Relaxed structures: P42/mnm MgF2(110) on P-3m1 HfS2(0001)

4 cells of MgF2(110) on 7 of HfS2(0001), with [001] along [1-100]; the film is strained by +3.9% and −2.1% in the plane and −0.9% along its normal. The learned potential PET-MAD placed the film on the substrate, for up to three pairs of terminations. DFT then relaxed up to 6 Å on each side of the interface, with the rest of the substrate held and the rest of the film rigid, and the same atoms of each slab alone.

The interface (96 F, 28 Hf, 48 Mg and 56 S atoms), relaxed in r2SCAN+rVV10:
228
Lattice="0 6.287 0 -12.7044 -3.1435 0 0 0 56" pbc="T T F"
S -10.891 -2.104 7.209
S -9.076 1.04 7.209
S -5.446 1.04 7.209
S -1.817 1.04 7.209
S -7.261 4.183 7.209
S -3.631 4.183 7.209
S -0.002 4.183 7.209
Hf -10.895 -0.014 8.644
Hf -7.265 -0.014 8.644
Hf -3.635 -0.014 8.644
Hf -9.08 3.13 8.644
Hf -5.45 3.13 8.644
Hf -1.82 3.13 8.644
Hf -0.005 6.273 8.644
S -9.078 -1.055 10.079
S -5.448 -1.055 10.079
S -10.893 2.088 10.079
S -7.263 2.088 10.079
S -3.633 2.088 10.079
S -0.003 2.088 10.079
S -1.818 5.232 10.079
S -10.889 -2.096 13.09
S -9.075 1.048 13.09
S -5.445 1.048 13.09
S -1.815 1.048 13.09
S -7.26 4.191 13.09
S -3.63 4.191 13.09
S 0 4.191 13.09
Hf -10.889 0 14.526
Hf -7.26 0 14.526
Hf -3.63 0 14.526
Hf 0 0 14.526
Hf -9.075 3.143 14.526
Hf -5.445 3.143 14.526
Hf -1.815 3.143 14.526
S -9.075 -1.048 15.962
S -5.445 -1.048 15.962
S -10.889 2.096 15.962
S -7.26 2.096 15.962
S -3.63 2.096 15.962
S 0 2.096 15.962
S -1.815 5.239 15.962
S -10.889 -2.096 18.975
S -9.075 1.048 18.975
S -5.445 1.048 18.975
S -1.815 1.048 18.975
S -7.26 4.191 18.975
S -3.63 4.191 18.975
S 0 4.191 18.975
Hf -10.889 0 20.411
Hf -7.26 0 20.411
Hf -3.63 0 20.411
Hf 0 0 20.411
Hf -9.075 3.143 20.411
Hf -5.445 3.143 20.411
Hf -1.815 3.143 20.411
S -9.075 -1.048 21.847
S -5.445 -1.048 21.847
S -10.889 2.096 21.847
S -7.26 2.096 21.847
S -3.63 2.096 21.847
S 0 2.096 21.847
S -1.815 5.239 21.847
S -10.877 -2.115 24.844
S -12.691 1.029 24.845
S -9.063 1.048 24.848
S -5.433 1.027 24.845
S -1.802 1.05 24.847
S -7.243 4.181 24.851
S -3.621 4.179 24.85
Hf -10.874 -0.018 26.273
Hf -7.255 -0.011 26.287
Hf -3.609 -0.012 26.282
Hf -12.696 3.126 26.272
Hf -9.057 3.135 26.298
Hf -5.433 3.121 26.277
Hf -1.807 3.135 26.3
S -12.685 -1.063 27.741
S -9.072 -1.054 27.688
S -10.882 2.082 27.742
S -7.236 2.082 27.718
S -3.627 2.08 27.722
S -1.794 5.235 27.684
S -5.431 -1.06 27.75
F -8.547 0.533 30.138
F -2.187 0.534 30.138
F -8.539 3.66 30.139
F -2.193 3.657 30.138
Mg -8.543 -1.047 31.236
Mg -8.542 2.096 31.248
Mg -2.191 2.096 31.25
Mg -2.19 5.24 31.234
F -10.522 -1.049 31.254
F -6.567 -1.046 31.28
F -10.516 2.098 31.308
F -6.564 2.095 31.279
F -4.168 2.096 31.285
F -0.216 2.098 31.308
F -4.166 5.24 31.274
F -0.211 5.238 31.253
Mg -11.72 -2.619 31.446
Mg -11.717 0.525 31.446
Mg -5.366 0.523 31.445
Mg -5.367 3.67 31.444
F -8.542 0.519 32.639
F -2.191 0.518 32.639
F -8.543 3.673 32.639
F -2.191 3.674 32.639
F -11.719 -2.62 33.363
F -11.718 0.524 33.363
F -5.364 0.523 33.362
F -5.365 3.669 33.362
Mg -11.719 -1.048 34.647
F -9.792 -1.048 34.621
F -7.293 -1.048 34.623
Mg -5.366 -1.048 34.648
Mg -8.542 0.523 34.589
Mg -2.19 0.523 34.589
Mg -11.717 2.095 34.647
F -9.79 2.096 34.62
F -7.293 2.096 34.618
Mg -5.366 2.096 34.646
F -3.439 2.096 34.617
F -0.942 2.096 34.618
Mg -8.542 3.668 34.589
Mg -2.19 3.668 34.589
F -3.439 5.239 34.622
F -0.94 5.239 34.62
F -11.718 -2.62 35.885
F -11.718 0.524 35.885
F -5.366 0.524 35.885
F -5.366 3.667 35.885
F -8.542 0.524 36.58
F -2.189 0.524 36.58
F -8.542 3.668 36.58
F -2.189 3.668 36.58
Mg -11.717 -2.618 37.84
F -10.474 -1.051 37.84
Mg -8.541 -1.048 37.84
F -6.609 -1.043 37.841
Mg -11.717 0.525 37.84
Mg -5.365 0.525 37.84
F -10.474 2.093 37.84
Mg -8.541 2.096 37.84
F -6.609 2.1 37.841
F -4.122 2.093 37.84
Mg -2.189 2.096 37.84
F -0.257 2.1 37.841
Mg -5.365 3.669 37.84
F -4.122 5.236 37.84
Mg -2.189 5.239 37.84
F -0.257 5.244 37.841
F -8.542 0.524 39.1
F -2.19 0.524 39.1
F -8.542 3.667 39.1
F -2.19 3.667 39.1
F -11.718 -2.619 39.794
F -11.718 0.524 39.794
F -5.365 0.524 39.794
F -5.365 3.668 39.794
F -7.298 -1.051 41.054
Mg -11.718 -1.048 41.055
F -9.785 -1.043 41.056
Mg -5.365 -1.048 41.055
Mg -8.541 0.525 41.055
Mg -2.189 0.525 41.055
Mg -11.718 2.096 41.055
F -9.785 2.1 41.056
F -7.298 2.093 41.054
Mg -5.365 2.096 41.055
F -3.433 2.1 41.056
F -0.945 2.093 41.054
Mg -8.541 3.669 41.055
Mg -2.189 3.669 41.055
F -3.433 5.244 41.056
F -0.945 5.236 41.054
F -11.718 -2.62 42.315
F -11.718 0.524 42.315
F -5.366 0.524 42.315
F -5.366 3.667 42.315
F -8.542 0.524 43.009
F -2.189 0.524 43.009
F -8.542 3.668 43.009
F -2.189 3.668 43.009
Mg -8.54 -1.048 44.233
Mg -8.54 2.096 44.233
Mg -2.188 2.096 44.233
Mg -2.188 5.239 44.233
Mg -11.717 -2.619 44.319
F -10.466 -1.048 44.283
F -6.614 -1.048 44.281
Mg -11.717 0.524 44.319
Mg -5.365 0.524 44.319
F -10.466 2.096 44.283
F -6.614 2.096 44.281
F -4.114 2.096 44.283
F -0.262 2.096 44.281
Mg -5.365 3.668 44.319
F -4.114 5.239 44.283
F -0.262 5.239 44.281
F -8.538 0.524 45.511
F -2.186 0.524 45.511
F -8.538 3.667 45.511
F -2.186 3.667 45.511
F -11.723 -2.619 46.28
F -11.723 0.525 46.28
F -5.371 0.525 46.28
F -5.371 3.668 46.28
Mg -8.543 0.525 47.412
Mg -2.19 0.525 47.412
Mg -8.543 3.669 47.412
Mg -2.19 3.669 47.412
F -9.738 -1.047 47.61
F -7.345 -1.047 47.628
F -9.738 2.096 47.61
F -7.345 2.097 47.628
F -3.386 2.096 47.61
F -0.993 2.097 47.628
F -3.386 5.24 47.61
F -0.993 5.24 47.628
Mg -11.717 -1.046 47.686
Mg -5.364 -1.046 47.686
Mg -11.717 2.098 47.686
Mg -5.364 2.098 47.686
F -11.703 -2.618 48.801
F -11.703 0.526 48.801
F -5.351 0.526 48.801
F -5.351 3.669 48.801

The strained slab of P42/mnm MgF2(110) alone (96 F and 48 Mg atoms), relaxed in r2SCAN+rVV10:
144
Lattice="0 6.287 0 -12.7044 -3.1435 0 0 0 32" pbc="T T F"
F -8.522 0.522 6.649
F -2.17 0.522 6.648
F -8.523 3.666 6.649
F -2.169 3.666 6.649
Mg -8.54 -1.05 7.747
Mg -8.539 2.094 7.747
Mg -2.187 2.094 7.747
Mg -2.187 5.238 7.746
F -10.52 -1.05 7.81
F -10.52 2.094 7.811
F -4.168 2.094 7.81
F -0.21 2.094 7.85
F -4.168 5.238 7.81
F -0.21 5.237 7.85
F -6.562 -1.05 7.851
F -6.562 2.094 7.851
Mg -11.716 -2.621 8.024
Mg -11.716 0.522 8.024
Mg -5.364 0.522 8.024
Mg -5.363 3.666 8.024
F -8.556 0.523 9.171
F -2.204 0.522 9.17
F -8.556 3.666 9.17
F -2.203 3.666 9.17
F -11.705 -2.621 9.931
F -11.706 0.523 9.931
F -5.355 0.523 9.931
F -5.355 3.666 9.931
Mg -8.541 0.523 11.128
Mg -2.189 0.523 11.128
Mg -8.541 3.666 11.128
Mg -2.189 3.666 11.128
Mg -11.715 -1.049 11.211
F -9.788 -1.049 11.174
F -7.29 -1.049 11.162
Mg -5.362 -1.049 11.211
Mg -11.715 2.094 11.211
F -9.788 2.095 11.174
F -7.29 2.094 11.162
Mg -5.362 2.094 11.211
F -3.435 2.094 11.176
F -0.938 2.095 11.163
F -3.435 5.238 11.176
F -0.938 5.238 11.163
F -11.718 -2.621 12.438
F -11.718 0.523 12.438
F -5.366 0.523 12.438
F -5.366 3.666 12.438
F -8.541 0.523 13.133
F -2.189 0.523 13.133
F -8.541 3.667 13.133
F -2.189 3.667 13.133
Mg -11.717 -2.619 14.393
F -10.473 -1.052 14.393
Mg -8.541 -1.049 14.393
F -6.609 -1.044 14.395
Mg -11.717 0.524 14.393
Mg -5.365 0.524 14.393
F -10.473 2.092 14.393
Mg -8.541 2.095 14.393
F -6.609 2.099 14.395
F -4.121 2.092 14.393
Mg -2.189 2.095 14.393
F -0.257 2.099 14.395
Mg -5.365 3.668 14.393
F -4.121 5.235 14.393
Mg -2.189 5.238 14.393
F -0.257 5.243 14.395
F -8.542 0.523 15.653
F -2.19 0.523 15.653
F -8.542 3.666 15.653
F -2.19 3.666 15.653
F -11.717 -2.62 16.348
F -11.717 0.523 16.348
F -5.365 0.523 16.348
F -5.365 3.667 16.348
F -7.297 -1.052 17.608
Mg -11.717 -1.049 17.608
F -9.785 -1.044 17.609
Mg -5.365 -1.049 17.608
Mg -8.541 0.524 17.608
Mg -2.189 0.524 17.608
Mg -11.717 2.095 17.608
F -9.785 2.099 17.609
F -7.297 2.092 17.608
Mg -5.365 2.095 17.608
F -3.433 2.099 17.609
F -0.945 2.092 17.608
Mg -8.541 3.667 17.608
Mg -2.189 3.668 17.608
F -3.433 5.243 17.609
F -0.945 5.235 17.608
F -11.718 -2.621 18.868
F -11.718 0.523 18.868
F -5.366 0.523 18.868
F -5.366 3.666 18.868
F -8.541 0.523 19.563
F -2.189 0.523 19.563
F -8.541 3.667 19.563
F -2.189 3.667 19.563
F -10.466 -1.049 20.837
Mg -8.54 -1.049 20.786
F -6.614 -1.049 20.834
F -10.466 2.095 20.837
Mg -8.54 2.095 20.786
F -6.614 2.095 20.834
F -4.114 2.095 20.837
Mg -2.188 2.095 20.786
F -0.262 2.095 20.834
F -4.114 5.238 20.837
Mg -2.188 5.238 20.786
F -0.262 5.238 20.834
Mg -11.717 -2.62 20.872
Mg -11.717 0.523 20.872
Mg -5.364 0.523 20.872
Mg -5.364 3.667 20.872
F -8.537 0.522 22.064
F -2.185 0.522 22.064
F -8.537 3.666 22.064
F -2.185 3.666 22.064
F -11.723 -2.62 22.833
F -11.723 0.524 22.833
F -5.371 0.523 22.833
F -5.371 3.667 22.833
Mg -8.542 0.524 23.965
Mg -2.19 0.524 23.965
Mg -8.542 3.668 23.965
Mg -2.19 3.668 23.965
Mg -11.716 -1.047 24.239
F -9.738 -1.048 24.163
F -7.345 -1.048 24.182
Mg -5.364 -1.047 24.239
Mg -11.716 2.097 24.239
F -9.738 2.095 24.163
F -7.345 2.096 24.182
Mg -5.364 2.097 24.239
F -3.386 2.095 24.163
F -0.993 2.096 24.182
F -3.386 5.239 24.163
F -0.993 5.239 24.182
F -11.703 -2.619 25.354
F -11.703 0.525 25.354
F -5.35 0.524 25.354
F -5.35 3.668 25.354
